Relaxed point defects in Cr3Si4 (I4/mmm)

Each is one defect in a periodic cell, named by the atoms that it adds and removes. Nearby atoms may have rearranged, and its site needn't be the most stable one. Unless it was free, the lattice is the bulk crystal's, which may come from another functional.

Fe in place of one Cr atom (Cr29FeSi40), relaxed in PBEsol:
70
Lattice="-9.0467 3.0156 0 -3.0156 -9.0467 0 -4.5233 -1.5078 8.8972" pbc="T T T"
Si -7.539 -7.538 1.224
Si -4.514 -7.547 1.227
Si -10.561 -4.532 1.228
Si -7.539 -4.524 1.233
Si -4.523 -4.523 1.224
Si -10.555 -1.507 1.222
Si -7.54 -1.509 1.224
Si -4.523 -1.506 1.222
Si -1.5 -1.499 1.226
Si -7.548 1.515 1.227
Si -12.062 -6.031 2.636
Si -9.048 -6.034 2.586
Si -6.029 -6.033 2.582
Si -12.061 -3.016 2.584
Si -9.048 -3.016 2.582
Si -6.03 -3.015 2.586
Si -3.015 -3.014 2.58
Si -9.048 0 2.583
Si -6.033 0.001 2.581
Si -3.015 0.002 2.584
Cr -10.548 -7.55 3.715
Cr -7.539 -7.539 3.718
Cr -4.53 -7.528 3.715
Cr -10.544 -4.516 3.716
Cr -7.535 -4.527 3.72
Cr -4.52 -4.519 3.719
Cr -10.555 -1.508 3.718
Cr -7.543 -1.512 3.719
Cr -4.528 -1.504 3.72
Cr -10.566 1.5 3.715
Cr -6.013 -9.046 5.165
Cr -9.065 -6.032 5.166
Cr -6.029 -6.033 5.175
Cr -12.062 -3.034 5.165
Cr -9.049 -3.017 5.175
Cr -6.031 -3.015 5.178
Cr -12.06 0.002 5.174
Cr -9.047 0.018 5.165
Cr -6.032 0.002 5.174
Fe -12.063 -6.032 5.327
Si -13.565 -7.531 6.309
Si -10.562 -7.534 6.308
Si -7.538 -7.54 6.305
Si -13.562 -4.529 6.308
Si -10.56 -4.532 6.308
Si -7.538 -4.527 6.307
Si -4.519 -4.522 6.306
Si -10.555 -1.507 6.305
Si -7.543 -1.508 6.307
Si -4.524 -1.503 6.308
Si -9.048 -9.046 7.668
Si -15.074 -6.029 7.671
Si -12.062 -6.032 7.694
Si -9.049 -6.033 7.669
Si -6.03 -6.031 7.667
Si -12.062 -3.018 7.669
Si -9.047 -3.016 7.667
Si -6.032 -3.016 7.668
Si -12.062 0 7.669
Si -9.048 0.003 7.669
Cr -13.569 -7.538 8.895
Cr -10.555 -7.539 8.895
Cr -7.539 -7.539 8.891
Cr -13.569 -4.525 8.895
Cr -10.555 -4.525 8.896
Cr -7.539 -4.524 8.893
Cr -13.569 -1.508 8.892
Cr -10.556 -1.508 8.892
Cr -7.541 -1.507 8.892
Cr -4.523 -1.506 8.885

Fe in place of one Si atom (Cr30FeSi39, net moment 3.8 μB), relaxed in PBEsol:
70
Lattice="-9.0467 3.0156 0 -3.0156 -9.0467 0 -4.5233 -1.5078 8.8972" pbc="T T T"
Cr -9.071 -6.056 0.026
Cr -6.006 -6.055 0.026
Cr -3.016 -6.03 0.001
Cr -9.072 -2.99 0.026
Cr -6.006 -2.99 0.026
Cr -3.017 -3.013 0
Cr -9.049 -0.001 0.001
Cr -6.031 -0.001 0.001
Cr -3.013 0 0.001
Cr -9.046 3.013 0.004
Si -7.538 -7.545 1.233
Si -4.519 -7.542 1.228
Si -10.557 -4.52 1.231
Si -7.538 -4.522 1.163
Si -4.518 -4.521 1.234
Si -10.563 -1.5 1.231
Si -7.539 -1.503 1.234
Si -4.517 -1.5 1.231
Si -1.512 -1.512 1.224
Si -7.542 1.495 1.228
Si -12.06 -6.034 2.562
Si -9.04 -6.03 2.575
Si -6.033 -6.028 2.58
Si -12.063 -3.012 2.588
Si -9.044 -3.018 2.58
Si -6.034 -3.017 2.582
Si -3.019 -3.013 2.593
Si -9.049 -0.006 2.587
Si -6.031 -0.001 2.594
Si -3.017 0.002 2.587
Cr -10.559 -7.54 3.73
Cr -7.538 -7.538 3.725
Cr -4.518 -7.542 3.73
Cr -10.555 -4.526 3.728
Cr -7.536 -4.524 3.724
Cr -4.524 -4.52 3.73
Cr -10.558 -1.506 3.728
Cr -7.541 -1.512 3.73
Cr -4.525 -1.504 3.732
Cr -10.553 1.51 3.728
Cr -12.062 -6.032 5.076
Cr -6.04 -9.047 5.168
Cr -9.038 -6.032 5.164
Cr -6.023 -6.038 5.174
Cr -12.062 -3.006 5.167
Cr -9.053 -3.021 5.174
Cr -6.03 -3.014 5.174
Cr -12.056 0.008 5.177
Cr -9.047 -0.009 5.168
Cr -6.038 0.006 5.176
Si -13.532 -7.501 6.323
Si -10.592 -7.501 6.322
Si -7.539 -7.538 6.316
Si -13.533 -4.56 6.322
Si -10.59 -4.56 6.319
Si -7.541 -4.526 6.313
Si -4.521 -4.526 6.315
Si -10.554 -1.508 6.318
Si -7.542 -1.507 6.315
Si -4.522 -1.505 6.316
Fe -12.061 -6.029 7.619
Si -9.051 -9.04 7.666
Si -15.057 -6.031 7.676
Si -9.068 -6.031 7.676
Si -6.027 -6.038 7.666
Si -12.062 -3.038 7.676
Si -9.054 -3.021 7.666
Si -6.031 -3.016 7.668
Si -12.055 0.004 7.666
Si -9.046 0.021 7.676
